Relaxed structures from a DFT study of Ni on C's site in SiC (P63mc)

They can include metastable forms and reference structures, such as a clean host or a free molecule. Learned potentials proposed many of the starting structures, and made any amorphous part.

A periodic cell (C47NiSi48, charge -2), relaxed in r2SCAN:
96
Lattice="0 0 10.0772 9.2335 5.3309 0 0 10.6619 0" pbc="T T T"
Si 4.62 2.671 0.01
Si -0.001 5.337 0.008
Si 3.07 5.336 0.009
Si 6.169 5.344 0.013
Si 1.53 8.028 0.013
Si 4.614 8.002 0.008
Si 3.069 10.676 0.011
Si 6.161 10.666 0.009
Si 7.705 13.357 0.018
Ni 9.228 15.71 1.824
C 1.548 2.662 1.874
C 0 5.332 1.892
C 3.041 5.31 1.887
C 6.028 5.333 1.897
C 1.558 7.978 1.895
C 4.618 7.988 1.894
C 7.691 7.979 1.874
C 6.187 10.635 1.887
C 3.202 10.663 1.896
C 4.615 13.32 1.893
C 7.663 13.277 1.896
Si 0.017 1.678 2.455
Si 1.521 4.428 2.504
Si 4.56 4.433 2.518
Si 3.08 7.087 2.516
Si 6.152 7.086 2.512
Si 4.667 9.758 2.517
Si 7.712 9.757 2.506
Si 3.081 12.421 2.511
Si 6.151 12.406 2.518
Si 9.228 12.465 2.529
Si 7.491 4.397 2.613
Si 1.731 9.768 2.638
C 0.002 1.764 4.387
C 1.531 4.436 4.402
C 4.59 4.424 4.414
C 0 7.114 4.427
C 3.088 7.083 4.414
C 6.157 7.089 4.413
C 4.644 9.754 4.414
C 7.704 9.765 4.402
C 3.078 12.42 4.414
C 6.145 12.412 4.414
C 7.613 4.398 4.499
C 1.624 9.73 4.511
Si 0 10.622 4.947
Si 1.527 2.652 5.013
Si 0.001 5.329 5.032
Si 3.068 5.315 5.039
Si 4.624 7.981 5.037
Si 7.71 7.983 5.011
Si 6.169 10.645 5.039
Si 4.614 13.314 5.037
Si 6.12 5.308 5.063
Si 1.566 7.977 5.064
Si 3.118 10.642 5.069
Si 7.668 13.31 5.063
C 1.54 2.677 6.894
C 0.001 5.33 6.925
C 3.071 5.329 6.93
C 6.125 5.332 6.929
C 1.547 7.979 6.939
C 4.615 7.994 6.929
C 7.694 8.01 6.891
C 0 10.659 6.883
C 3.11 10.662 6.933
C 6.162 10.659 6.93
C 4.621 13.325 6.93
C 7.689 13.311 6.939
Si 1.559 0.9 7.504
Si 0.001 3.549 7.543
Si 7.676 6.232 7.498
Si 0.002 8.882 7.537
Si 3.077 3.551 7.557
Si 6.159 3.558 7.565
Si 1.535 6.217 7.574
Si 4.609 6.222 7.574
Si 3.079 8.888 7.564
Si 6.16 8.881 7.556
Si 7.7 11.547 7.574
Si 4.627 11.553 7.576
C 7.642 6.27 9.343
C 1.588 0.934 9.354
C 0.001 3.559 9.445
C 3.086 3.566 9.449
C 0.003 8.889 9.418
C 6.151 8.896 9.448
C 6.159 3.566 9.461
C 1.536 6.23 9.462
C 4.606 6.227 9.461
C 3.079 8.897 9.459
C 4.628 11.559 9.462
C 7.698 11.557 9.46
Si 9.222 5.437 9.919
Si 1.547 2.662 10.066
Si 7.687 7.992 10.065

A periodic cell (C47NiSi48, charge -2, atomic moments summing to 1.1 μB), relaxed in r2SCAN:
96
Lattice="0 0 10.0772 9.2335 5.3309 0 0 10.6619 0" pbc="T T T"
Si 1.552 2.663 0.001
Si 4.622 2.669 0.011
Si 0.004 5.335 0.011
Si 3.083 5.337 0.01
Si 6.183 5.337 0.016
Si 1.535 8.008 0.004
Si 4.622 8 0.011
Si 7.702 7.988 0.004
Si 3.081 10.674 0.001
Si 6.162 10.664 0.011
Si 7.713 13.348 0.017
C 1.569 2.726 1.885
C 4.606 2.659 1.894
C 3.066 5.333 1.889
C 6.071 5.327 1.898
Ni 9.138 5.278 1.875
C 1.571 7.949 1.886
C 4.623 7.989 1.895
C 7.669 8.049 1.885
C 6.149 10.65 1.889
C 3.141 10.657 1.886
C 9.23 10.671 1.896
C 7.647 13.254 1.898
Si 3.063 1.769 2.512
Si 0.012 1.868 2.525
Si 4.578 4.437 2.518
Si 1.54 4.468 2.512
Si 3.091 7.09 2.514
Si 6.171 7.092 2.518
Si 1.62 9.738 2.529
Si 4.638 9.762 2.512
Si 7.685 9.795 2.514
Si 6.131 12.408 2.517
Si 9.227 12.46 2.519
Si 7.517 14.999 2.641
C 0 1.824 4.436
C 3.069 1.772 4.413
C 4.591 4.436 4.415
C 1.534 4.459 4.41
C 3.086 7.098 4.411
C 6.162 7.096 4.42
C 1.579 9.749 4.438
C 4.628 9.761 4.41
C 7.69 9.785 4.412
C 6.137 12.42 4.415
C 9.226 12.45 4.421
C 7.61 4.393 4.517
Si 9.216 5.321 4.931
Si 1.533 2.682 5.036
Si 4.609 2.661 5.038
Si 3.071 5.332 5.042
Si 1.552 7.995 5.039
Si 4.623 7.988 5.037
Si 7.701 8.008 5.038
Si 3.089 10.648 5.037
Si 6.153 10.655 5.042
Si 9.23 10.671 5.037
Si 6.122 5.314 5.07
Si 7.663 13.307 5.071
C 0.005 0.003 6.876
C 1.549 2.687 6.911
C 4.62 2.668 6.93
C 0.001 5.333 6.928
C 3.078 5.336 6.932
C 6.134 5.336 6.94
C 1.55 7.985 6.919
C 4.618 7.997 6.928
C 7.691 8.012 6.918
C 3.101 10.66 6.911
C 6.159 10.66 6.932
C 7.688 13.306 6.941
Si 1.562 0.902 7.502
Si 7.692 6.227 7.521
Si 0.005 8.879 7.523
Si 0.005 3.554 7.555
Si 3.084 3.558 7.566
Si 6.161 3.557 7.567
Si 1.539 6.22 7.567
Si 4.616 6.226 7.577
Si 3.079 8.889 7.555
Si 6.157 8.884 7.566
Si 7.699 11.546 7.578
Si 4.623 11.553 7.566
C 1.609 0.929 9.354
C 7.686 6.243 9.389
C 0.015 8.867 9.391
C 0.009 3.557 9.453
C 3.091 3.567 9.454
C 6.164 3.559 9.463
C 1.545 6.221 9.455
C 4.622 6.226 9.464
C 3.084 8.891 9.453
C 6.16 8.89 9.454
C 4.634 11.556 9.454
C 7.702 11.552 9.465
Si 0.065 0.04 9.937

A periodic cell (C47NiSi48), relaxed in r2SCAN:
96
Lattice="0 0 10.0772 9.2335 5.3309 0 0 10.6619 0" pbc="T T T"
Si 1.521 2.648 0.029
Si 3.074 5.321 0.008
Si 4.611 7.982 0.009
Si 7.705 7.97 0.01
Si 3.059 10.646 0.012
Si 6.141 10.64 0.008
Si 9.226 10.651 0.008
Si 4.614 13.316 0.011
Ni 9.225 5.586 1.733
C 4.622 2.669 1.897
C 1.597 2.752 1.916
C 0.006 5.335 1.896
C 6.137 5.341 1.873
C 3.091 5.37 1.89
C 1.531 8.01 1.889
C 4.628 8 1.897
C 7.709 7.998 1.906
C 6.145 10.648 1.892
C 3.093 10.676 1.897
C 7.678 13.27 1.872
Si 3.081 1.792 2.541
Si 4.611 4.447 2.52
Si 1.566 4.495 2.533
Si 3.09 7.126 2.52
Si 6.171 7.107 2.531
Si 4.623 9.77 2.528
Si 7.695 9.787 2.527
Si 6.142 12.42 2.518
Si 9.232 12.438 2.517
Si 7.65 15.04 2.461
Si 1.581 9.782 2.575
Si 0.085 2.032 2.764
C 3.071 1.785 4.436
C 4.616 4.446 4.41
C 1.551 4.465 4.429
C 0.005 7.112 4.409
C 3.091 7.115 4.41
C 6.169 7.118 4.424
C 1.556 9.771 4.449
C 4.618 9.779 4.422
C 7.691 9.796 4.42
C 6.148 12.442 4.406
C 7.701 15.106 4.374
C 0.01 1.871 4.585
Si 0.004 0.024 5.007
Si 4.619 2.671 5.045
Si 0.004 5.34 5.047
Si 3.09 5.344 5.048
Si 6.161 5.331 5.016
Si 1.552 7.988 5.034
Si 4.623 8.003 5.045
Si 6.15 10.672 5.047
Si 7.691 13.327 5.012
Si 1.57 2.711 5.114
Si 7.677 8.045 5.092
Si 3.085 10.669 5.058
C 3.08 5.324 6.936
C 6.145 5.32 6.9
C 1.556 7.974 6.904
C 4.615 7.995 6.934
C 3.073 10.66 6.944
C 6.143 10.657 6.935
C 9.232 10.658 6.935
C 4.614 13.325 6.934
C 7.673 13.307 6.887
C 9.221 15.978 6.913
C 1.553 2.675 6.982
C 7.676 8.018 6.954
Si 7.668 6.226 7.508
Si 6.157 14.21 7.547
Si 9.228 14.16 7.472
Si 1.53 0.883 7.558
Si 3.089 3.554 7.592
Si 1.541 6.21 7.565
Si 4.616 6.216 7.556
Si 3.074 8.878 7.561
Si 6.143 8.885 7.585
Si 9.231 8.885 7.58
Si 4.611 11.55 7.572
Si 7.686 11.539 7.555
C 9.221 14.07 9.322
C 4.605 6.208 9.448
C 7.644 6.218 9.382
C 7.677 11.515 9.448
C 6.154 14.202 9.447
C 3.074 3.537 9.481
C 1.538 6.199 9.46
C 3.07 8.872 9.459
C 6.152 8.864 9.476
C 9.231 8.873 9.472
C 1.505 11.518 9.474
C 4.604 11.538 9.464
Si 9.138 15.825 9.797
Si 6.142 5.321 10.064
Si 1.532 7.977 10.071
Si 7.681 13.286 10.059

A periodic cell (C47NiSi48, atomic moments summing to 1.1 μB), relaxed in r2SCAN:
96
Lattice="0 0 10.0772 9.2335 5.3309 0 0 10.6619 0" pbc="T T T"
Si 0.003 5.333 0.004
Si 3.079 5.338 0.002
Si 6.16 5.329 0
Si 4.621 7.996 0.004
Si 6.159 10.656 0.002
Si 4.621 13.328 0.006
Si 7.697 13.327 0
Ni 9.122 5.309 1.816
C 1.581 2.719 1.887
C 4.618 2.665 1.894
C 0.001 5.337 1.892
C 6.093 5.332 1.89
C 3.064 5.354 1.885
C 1.532 8.008 1.887
C 4.623 7.994 1.892
C 7.702 7.987 1.889
C 6.154 10.633 1.885
C 3.122 10.671 1.886
C 7.657 13.254 1.89
Si 3.084 1.783 2.523
Si 4.578 4.444 2.524
Si 1.545 4.477 2.52
Si 3.084 7.114 2.519
Si 6.161 7.097 2.529
Si 4.636 9.761 2.518
Si 7.699 9.778 2.521
Si 6.132 12.396 2.523
Si 9.225 12.445 2.527
Si 0.068 1.9 2.596
Si 1.638 9.775 2.58
Si 7.492 14.969 2.616
C 3.075 1.777 4.418
C 4.601 4.44 4.416
C 1.54 4.455 4.413
C 3.083 7.108 4.411
C 6.161 7.103 4.422
C 1.566 9.765 4.449
C 4.623 9.768 4.411
C 7.694 9.78 4.412
C 6.143 12.426 4.415
C 9.231 12.445 4.421
C 0.007 1.817 4.462
C 7.644 15.073 4.476
Si 4.613 2.664 5.044
Si 0 5.335 5.042
Si 3.075 5.337 5.044
Si 9.226 5.331 4.998
Si 1.548 7.989 5.043
Si 4.62 7.995 5.041
Si 7.691 8.012 5.049
Si 3.095 10.662 5.048
Si 6.155 10.656 5.044
Si 1.551 2.687 5.054
Si 6.129 5.327 5.06
Si 7.677 13.303 5.06
C -0.001 -0.001 6.904
C 1.55 2.683 6.925
C 4.619 2.667 6.932
C 0.002 5.331 6.93
C 3.079 5.335 6.931
C 6.139 5.33 6.93
C 1.55 7.987 6.917
C 4.619 7.997 6.929
C 7.692 8.009 6.923
C 3.096 10.661 6.92
C 6.158 10.659 6.931
C 7.685 13.31 6.929
Si 1.563 0.902 7.51
Si 7.678 6.231 7.515
Si 0.002 8.861 7.511
Si 0.004 3.555 7.558
Si 3.086 3.561 7.566
Si 1.54 6.219 7.564
Si 4.614 6.225 7.567
Si 3.081 8.887 7.555
Si 6.156 8.885 7.565
Si 7.697 11.542 7.567
Si 4.625 11.552 7.564
Si 6.157 14.215 7.563
C 1.585 0.914 9.384
C 7.668 6.238 9.393
C 0.004 8.843 9.386
C 0.007 3.554 9.455
C 3.088 3.562 9.458
C 1.542 6.223 9.457
C 4.618 6.223 9.457
C 3.083 8.888 9.453
C 6.162 8.883 9.458
C 7.697 11.545 9.457
C 4.628 11.553 9.456
C 6.162 14.217 9.458
Si 0.016 10.662 9.818
Si 1.548 2.669 10.073
Si 1.539 8.005 10.071
Si 7.705 7.99 10.073
Si 3.084 10.665 10.07

A periodic cell (C47NiSi48, charge +2), relaxed in r2SCAN:
96
Lattice="0 0 10.0772 9.2335 5.3309 0 0 10.6619 0" pbc="T T T"
Si 4.614 7.989 0
Si 9.227 10.662 0
Ni 1.062 0.614 1.453
C 1.549 2.665 1.883
C 4.627 2.671 1.887
C 3.083 5.32 1.886
C 6.175 5.352 1.873
C 1.54 7.951 1.891
C 4.604 7.995 1.89
C 7.655 8.021 1.891
C 3.085 10.668 1.884
C 6.147 10.671 1.886
C 9.227 10.652 1.89
C 7.722 13.334 1.874
Si 4.619 4.434 2.528
Si 7.613 4.396 2.548
Si 1.537 4.455 2.533
Si 0.005 7.084 2.533
Si 3.089 7.079 2.533
Si 6.137 7.125 2.533
Si 4.628 9.765 2.533
Si 7.676 9.797 2.533
Si 6.149 12.444 2.529
Si 9.165 7.284 2.626
Si 1.657 9.629 2.624
Si 3.111 12.457 2.56
C 3.075 1.775 4.431
C 1.539 4.437 4.418
C 4.619 4.44 4.413
C 7.705 4.448 4.401
C 0 7.096 4.418
C 3.074 7.1 4.42
C 6.146 7.114 4.418
C 4.612 9.776 4.419
C 7.686 9.774 4.421
C 6.154 12.441 4.413
C 9.214 7.125 4.456
C 1.544 9.749 4.455
Si 0.003 0.002 5.043
Si 3.078 5.326 5.045
Si 6.143 5.344 5.036
Si 4.607 7.997 5.047
Si 6.151 10.664 5.046
Si 9.23 10.652 5.047
Si 7.699 13.31 5.036
Si 1.544 2.672 5.059
Si 4.621 2.667 5.05
Si 1.537 7.964 5.066
Si 7.665 8.011 5.067
Si 3.086 10.662 5.059
C 1.534 2.663 6.941
C 4.614 2.663 6.93
C 3.074 5.325 6.928
C 6.146 5.325 6.915
C 9.223 5.324 6.928
C 1.536 7.98 6.937
C 4.609 7.996 6.93
C 7.679 8.001 6.938
C 3.074 10.658 6.941
C 6.149 10.66 6.929
C 9.23 10.654 6.93
C 7.685 13.321 6.915
Si 1.537 0.886 7.536
Si 7.668 6.225 7.525
Si 9.226 14.188 7.526
Si 3.081 3.555 7.558
Si 6.151 3.551 7.551
Si 1.536 6.205 7.565
Si 4.607 6.219 7.554
Si 3.072 8.875 7.559
Si 6.142 8.888 7.565
Si 9.223 8.884 7.559
Si 7.69 11.541 7.554
Si 4.62 11.551 7.558
C 6.154 3.552 9.449
C 7.658 6.224 9.426
C 9.22 14.18 9.426
C 3.083 3.556 9.452
C 1.535 6.212 9.459
C 4.611 6.218 9.451
C 3.072 8.874 9.454
C 6.148 8.883 9.459
C 9.222 8.885 9.454
C 7.691 11.544 9.452
C 1.55 11.555 9.454
C 4.622 11.553 9.451
Si 9.171 5.294 9.855
Si 1.535 2.709 10.045
Si 3.114 10.636 10.045
Si 4.615 2.664 10.074
Si 3.076 5.332 10.074
Si 6.135 5.325 10.057
Si 1.539 7.986 10.073
Si 7.686 8.001 10.073
Si 6.156 10.659 10.074
Si 7.679 13.312 10.058

A periodic cell (C47NiSi48, charge -4), relaxed in r2SCAN:
96
Lattice="0 0 10.0772 9.2335 5.3309 0 0 10.6619 0" pbc="T T T"
Si 1.536 2.647 0.006
Si 4.615 2.664 0.009
Si -0.001 5.33 0.007
Si 3.076 5.328 0.008
Si 6.17 5.339 0.001
Si 1.526 8.003 0.001
Si 4.615 7.996 0.006
Si 7.694 7.981 0.002
Si 3.063 10.668 0.005
Si 6.153 10.664 0.007
Si 7.709 13.337 0
Si 9.23 15.989 0.022
C 4.593 2.652 1.89
C 1.57 2.755 1.875
C 3.078 5.325 1.882
C 6.051 5.321 1.872
C 1.61 7.904 1.874
C 4.636 7.984 1.889
C 7.647 8.104 1.875
C 3.176 10.642 1.874
C 6.153 10.668 1.881
C 9.232 10.685 1.89
C 7.635 13.248 1.871
Ni 0.005 10.663 2.053
Si 3.031 1.75 2.505
Si 4.577 4.428 2.506
Si 7.559 4.368 2.515
Si 1.546 4.476 2.502
Si 3.112 7.074 2.503
Si 6.191 7.087 2.504
Si 0 7.151 2.503
Si 9.22 7.265 2.529
Si 1.671 9.686 2.525
Si 4.654 9.762 2.501
Si 7.681 9.82 2.505
Si 6.126 12.416 2.503
C 3.06 1.767 4.411
C 4.593 4.433 4.402
C 7.61 4.394 4.44
C 1.544 4.471 4.403
C 0 7.126 4.41
C 3.1 7.089 4.403
C 6.17 7.1 4.411
C 4.645 9.765 4.402
C 7.689 9.803 4.404
C 6.136 12.425 4.401
C 9.229 7.214 4.452
C 1.629 9.716 4.45
Si 0.004 0.003 4.768
Si 1.523 2.696 5.045
Si 4.609 2.661 5.023
Si 0.001 5.343 5.025
Si 3.079 5.331 5.033
Si 6.142 5.304 5.041
Si 1.574 7.991 5.048
Si 4.627 7.991 5.025
Si 7.708 8.03 5.049
Si 3.096 10.632 5.044
Si 6.157 10.664 5.032
Si 7.665 13.33 5.041
C 0.001 0.001 6.824
C 1.549 2.681 6.923
C 4.617 2.666 6.916
C 3.077 5.33 6.926
C 6.136 5.337 6.92
C 1.543 7.974 6.924
C 4.615 7.997 6.917
C 7.678 8.013 6.923
C 3.095 10.664 6.923
C 6.154 10.662 6.925
C 9.232 10.661 6.917
C 7.69 13.308 6.92
Si 1.534 0.886 7.521
Si -0.001 3.548 7.542
Si 6.161 3.557 7.543
Si 7.702 6.219 7.515
Si 0.003 8.893 7.515
Si 3.072 8.888 7.542
Si 3.082 3.548 7.566
Si 1.533 6.218 7.562
Si 4.618 6.226 7.562
Si 6.151 8.881 7.563
Si 7.7 11.548 7.562
Si 4.614 11.556 7.565
C 1.558 0.899 9.391
C 0 3.555 9.445
C 6.156 3.555 9.444
C 1.54 6.211 9.448
C 4.608 6.222 9.447
C 7.676 6.233 9.383
C 0.003 8.861 9.382
C 3.079 8.884 9.444
C 6.149 8.891 9.448
C 7.694 11.543 9.446
C 4.623 11.555 9.449
C 3.084 3.556 9.45

A periodic cell (C47NiSi48, charge -3, atomic moments summing to 0.6 μB), relaxed in r2SCAN:
96
Lattice="0 0 10.0772 9.2335 5.3309 0 0 10.6619 0" pbc="T T T"
Si 4.618 2.67 0.007
Si 3.074 5.336 0.005
Si 6.174 5.345 0.004
Si 1.525 8.021 0.005
Si 4.615 8.001 0.004
Si 3.063 10.676 0.004
Si 6.157 10.665 0.005
Si 9.232 10.668 0.006
Si 7.711 13.35 0.006
C 1.567 2.727 1.877
C 4.605 2.659 1.889
C 3.06 5.329 1.881
C 6.039 5.333 1.881
C 1.58 7.958 1.886
C 4.627 7.989 1.889
C 7.678 8.043 1.878
C 6.163 10.649 1.881
C 3.179 10.658 1.883
C 9.232 10.679 1.889
C 7.643 13.25 1.881
Ni 9.207 15.903 1.935
Si 0.027 1.835 2.518
Si 4.571 4.437 2.509
Si 1.537 4.465 2.502
Si 3.094 7.089 2.506
Si 6.174 7.091 2.506
Si 4.654 9.762 2.505
Si 7.695 9.793 2.504
Si 3.059 12.425 2.506
Si 6.136 12.41 2.507
Si 9.23 12.477 2.512
Si 7.514 4.362 2.555
Si 1.68 9.753 2.58
C 0.002 1.84 4.43
C 4.591 4.433 4.405
C 1.538 4.46 4.402
C 0 7.124 4.415
C 3.095 7.09 4.405
C 6.166 7.097 4.41
C 4.643 9.762 4.405
C 7.696 9.79 4.402
C 3.069 12.429 4.41
C 6.138 12.421 4.404
C 7.609 4.396 4.463
C 1.627 9.727 4.475
Si 0.001 10.645 4.843
Si 1.529 2.682 5.034
Si 0.001 5.343 5.027
Si 3.075 5.328 5.034
Si 6.131 5.308 5.048
Si 1.571 7.988 5.05
Si 4.627 7.989 5.029
Si 7.708 8.014 5.031
Si 6.161 10.658 5.034
Si 4.611 13.322 5.028
Si 7.664 13.321 5.047
Si 3.106 10.642 5.053
C 9.232 5.331 6.84
C 1.547 2.683 6.91
C 4.619 2.668 6.921
C 0 5.333 6.92
C 3.075 5.333 6.926
C 6.131 5.337 6.92
C 1.549 7.979 6.922
C 4.617 7.998 6.921
C 7.687 8.016 6.906
C 3.102 10.666 6.924
C 6.158 10.663 6.926
C 7.686 13.31 6.922
Si 1.544 0.893 7.508
Si 0.001 3.552 7.545
Si 7.691 6.227 7.5
Si 0.002 8.886 7.511
Si 3.08 3.554 7.562
Si 6.16 3.56 7.552
Si 1.535 6.222 7.566
Si 4.614 6.227 7.565
Si 3.076 8.891 7.55
Si 6.157 8.883 7.559
Si 4.62 11.557 7.568
Si 7.699 11.55 7.566
C 1.57 0.914 9.368
C 0.002 3.56 9.445
C 3.084 3.563 9.449
C 7.66 6.253 9.355
C 0.004 8.866 9.374
C 3.079 8.893 9.449
C 6.153 8.893 9.447
C 6.158 3.562 9.451
C 1.538 6.225 9.454
C 4.608 6.227 9.451
C 4.625 11.559 9.454
C 7.694 11.552 9.451
Si 9.219 5.36 9.991
Si 1.54 2.654 10.075
Si 7.696 7.984 10.072

A periodic cell (C47NiSi48, charge -1, atomic moments summing to 0.5 μB), relaxed in r2SCAN:
96
Lattice="0 0 10.0772 9.2335 5.3309 0 0 10.6619 0" pbc="T T T"
Si 4.624 2.676 0.009
Si 0.006 5.34 0.007
Si 3.08 5.345 0.008
Si 6.18 5.34 0.016
Si 1.538 8.023 0.003
Si 4.623 8.005 0.007
Si 6.166 10.668 0.007
Si 7.706 13.355 0.019
Ni 9.113 15.819 1.781
C 1.561 2.688 1.878
C 4.614 2.664 1.894
C 3.045 5.339 1.888
C 6.066 5.329 1.904
C 1.534 8.005 1.891
C 4.618 7.992 1.894
C 7.695 7.982 1.879
C 6.161 10.634 1.888
C 3.142 10.667 1.889
C 9.231 10.667 1.893
C 7.656 13.264 1.904
Si 0.042 1.768 2.503
Si 4.569 4.444 2.523
Si 1.528 4.451 2.512
Si 3.077 7.107 2.52
Si 6.157 7.088 2.524
Si 4.641 9.76 2.516
Si 7.702 9.766 2.515
Si 3.082 12.437 2.514
Si 6.138 12.403 2.523
Si 9.22 12.454 2.531
Si 1.637 9.792 2.587
Si 7.481 4.333 2.688
C 0.002 1.782 4.407
C 1.531 4.447 4.406
C 4.59 4.435 4.418
C 3.081 7.1 4.414
C 6.156 7.094 4.422
C 4.629 9.762 4.41
C 7.696 9.774 4.408
C 3.076 12.433 4.412
C 6.141 12.419 4.419
C 9.226 12.448 4.429
C 7.612 4.396 4.542
C 1.579 9.756 4.464
Si 1.535 2.669 5.024
Si 3.065 5.329 5.042
Si 1.55 7.99 5.05
Si 4.62 7.991 5.04
Si 7.701 7.996 5.023
Si 3.101 10.655 5.047
Si 6.158 10.65 5.043
Si 9.232 10.665 5.038
Si 4.611 13.322 5.043
Si 9.218 15.972 4.983
Si 6.112 5.318 5.079
Si 7.666 13.3 5.083
C 0.003 0.007 6.898
C 1.546 2.688 6.897
C 4.621 2.67 6.933
C 0.002 5.336 6.929
C 3.076 5.339 6.932
C 6.128 5.338 6.942
C 1.548 7.993 6.928
C 4.619 7.999 6.93
C 7.697 8.012 6.903
C 3.107 10.663 6.914
C 6.164 10.664 6.932
C 7.689 13.311 6.951
Si 1.573 0.911 7.491
Si 0.006 3.557 7.547
Si 7.679 6.236 7.51
Si 0.004 8.881 7.533
Si 3.082 3.562 7.559
Si 6.159 3.56 7.572
Si 1.539 6.225 7.568
Si 4.612 6.229 7.579
Si 3.083 8.893 7.557
Si 6.161 8.888 7.559
Si 7.702 11.548 7.579
Si 4.629 11.556 7.566
C 1.626 0.948 9.337
C 0.01 3.562 9.447
C 7.67 6.26 9.371
C 0.013 8.888 9.413
C 3.093 3.576 9.451
C 6.165 3.566 9.465
C 1.544 6.234 9.46
C 4.62 6.231 9.467
C 3.086 8.9 9.454
C 6.162 8.896 9.452
C 4.637 11.562 9.457
C 7.705 11.56 9.467
Si 0.063 0.095 9.848
Si 1.557 2.676 10.065
Si 7.701 7.995 10.068
Si 3.088 10.68 10.073

A periodic cell (C47NiSi48, charge -1, atomic moments summing to 1.6 μB), relaxed in r2SCAN:
96
Lattice="0 0 10.0772 9.2335 5.3309 0 0 10.6619 0" pbc="T T T"
Si 1.539 2.653 0.001
Si 0 5.323 0.005
Si 3.077 5.323 0.003
Si 6.159 5.326 0
Si 4.617 7.988 0.005
Si 7.694 7.984 0
Si 3.075 10.656 0.001
Si 6.156 10.653 0.003
Si 4.616 13.319 0.005
Si 7.699 13.322 -0.001
C 1.569 2.717 1.886
C 3.076 5.324 1.884
C 6.088 5.321 1.886
C 1.575 7.929 1.884
C 4.625 7.983 1.891
C 7.66 8.05 1.886
C 3.145 10.649 1.886
Ni 0.005 10.656 1.898
C 6.155 10.653 1.884
C 9.232 10.664 1.891
C 4.608 13.314 1.891
C 7.66 13.263 1.885
Si 4.584 4.427 2.515
Si 1.547 4.466 2.514
Si 3.1 7.076 2.514
Si 6.165 7.093 2.518
Si 4.648 9.757 2.514
Si 7.684 9.798 2.514
Si 3.064 12.423 2.519
Si 6.133 12.408 2.515
Si 9.232 12.444 2.518
Si 9.229 7.263 2.567
Si 1.679 9.681 2.566
Si 7.558 15.018 2.563
C 1.54 4.449 4.41
C 4.603 4.428 4.411
C 0 7.108 4.416
C 3.089 7.091 4.411
C 6.163 7.096 4.417
C 4.63 9.76 4.411
C 7.693 9.78 4.41
C 3.07 12.427 4.417
C 6.144 12.422 4.41
C 9.232 7.153 4.455
C 1.585 9.739 4.454
C 7.649 15.07 4.452
Si 1.541 2.678 5.047
Si 0 5.33 5.037
Si 3.078 5.323 5.041
Si 6.138 5.315 5.046
Si 1.555 7.977 5.047
Si 4.623 7.985 5.036
Si 7.692 8.009 5.048
Si 3.096 10.647 5.047
Si 0 10.654 4.964
Si 6.157 10.654 5.042
Si 4.612 13.316 5.037
Si 7.68 13.308 5.046
C 1.546 2.672 6.923
C 0.001 5.322 6.926
C 3.078 5.323 6.929
C 6.139 5.322 6.922
C 1.549 7.975 6.922
C 4.617 7.989 6.926
C 7.687 8.002 6.923
C 0 10.654 6.889
C 3.095 10.653 6.923
C 6.157 10.654 6.929
C 4.617 13.32 6.927
C 7.687 13.306 6.921
Si 7.683 6.218 7.519
Si 0.002 8.863 7.519
Si 1.553 11.549 7.52
Si 0.001 3.545 7.557
Si 3.082 3.548 7.565
Si 1.539 6.208 7.564
Si 4.614 6.214 7.564
Si 3.079 8.878 7.557
Si 6.153 8.879 7.564
Si 4.622 11.545 7.565
Si 7.697 11.539 7.563
Si 6.158 14.208 7.557
C 7.666 6.229 9.391
C 0.002 8.843 9.391
C 1.571 11.56 9.392
C 0.001 3.545 9.454
C 3.083 3.549 9.454
C 1.54 6.207 9.453
C 4.613 6.213 9.453
C 3.079 8.878 9.453
C 6.153 8.88 9.453
C 4.623 11.545 9.454
C 7.696 11.538 9.453
C 6.158 14.209 9.453
Si 0 10.653 9.921
Si 1.536 7.991 10.076

A periodic cell (C47NiSi48, charge +1, atomic moments summing to 0.5 μB), relaxed in r2SCAN:
96
Lattice="0 0 10.0772 9.2335 5.3309 0 0 10.6619 0" pbc="T T T"
Si 1.525 2.662 0.009
Si 3.073 5.323 0.002
Si 4.612 7.985 0.006
Si 7.697 7.99 0.002
Si 3.074 10.646 0.001
Si 6.144 10.647 0.002
Si 9.226 10.657 0.004
Si 4.61 13.317 0.007
Ni 9.228 5.512 1.757
C 1.57 2.715 1.902
C 4.612 2.666 1.894
C 3.081 5.349 1.887
C 6.136 5.34 1.88
C 1.534 7.981 1.883
C 4.619 7.997 1.894
C 7.678 8.016 1.896
C 3.087 10.671 1.891
C 6.14 10.656 1.887
C 9.23 10.664 1.894
C 7.679 13.288 1.878
Si 3.076 1.784 2.541
Si 4.601 4.439 2.526
Si 1.551 4.488 2.532
Si 3.091 7.105 2.525
Si 6.154 7.109 2.537
Si 4.625 9.766 2.529
Si 7.68 9.803 2.531
Si 6.133 12.424 2.524
Si 9.227 12.433 2.526
Si 7.596 15.025 2.537
Si 1.63 9.717 2.575
Si 0.022 2.055 2.706
C 3.068 1.78 4.431
C 4.609 4.443 4.415
C 7.682 4.436 4.414
C 1.54 4.456 4.423
C 3.081 7.108 4.412
C 6.157 7.112 4.426
C 1.547 9.767 4.442
C 4.613 9.773 4.418
C 7.685 9.786 4.42
C 6.143 12.436 4.411
C 9.23 12.438 4.415
C 9.232 7.171 4.529
Si 4.613 2.668 5.047
Si 3.079 5.337 5.048
Si 6.142 5.334 5.038
Si 9.23 5.342 5.018
Si 1.543 7.98 5.04
Si 4.614 7.998 5.047
Si 6.146 10.665 5.048
Si 9.23 10.664 5.048
Si 7.685 13.312 5.033
Si 1.561 2.698 5.089
Si 7.667 8.029 5.082
Si 3.086 10.666 5.052
C 4.611 2.661 6.933
C 3.076 5.324 6.934
C 6.142 5.322 6.919
C 1.549 7.977 6.913
C 4.612 7.992 6.933
C 3.078 10.655 6.934
C 6.145 10.656 6.934
C 9.228 10.656 6.933
C 7.675 13.308 6.907
C 9.224 15.981 6.92
C 1.544 2.674 6.959
C 7.679 8.008 6.95
Si 7.668 6.225 7.517
Si 1.545 11.551 7.532
Si 9.228 14.166 7.488
Si 3.084 3.554 7.579
Si 1.537 6.207 7.562
Si 4.609 6.217 7.562
Si 3.075 8.876 7.56
Si 6.141 8.884 7.577
Si 9.229 8.886 7.572
Si 4.614 11.548 7.567
Si 7.686 11.537 7.56
Si 6.151 14.208 7.554
C 7.658 6.22 9.416
C 1.54 11.542 9.446
C 9.225 14.111 9.363
C 3.074 3.542 9.47
C 1.537 6.202 9.456
C 4.609 6.211 9.454
C 3.072 8.874 9.457
C 6.149 8.871 9.467
C 9.229 8.878 9.466
C 4.608 11.541 9.46
C 7.681 11.528 9.453
C 6.151 14.205 9.451
Si 9.199 15.894 9.747
Si 6.139 5.317 10.068
Si 1.54 7.975 10.066
Si 7.677 13.299 10.063
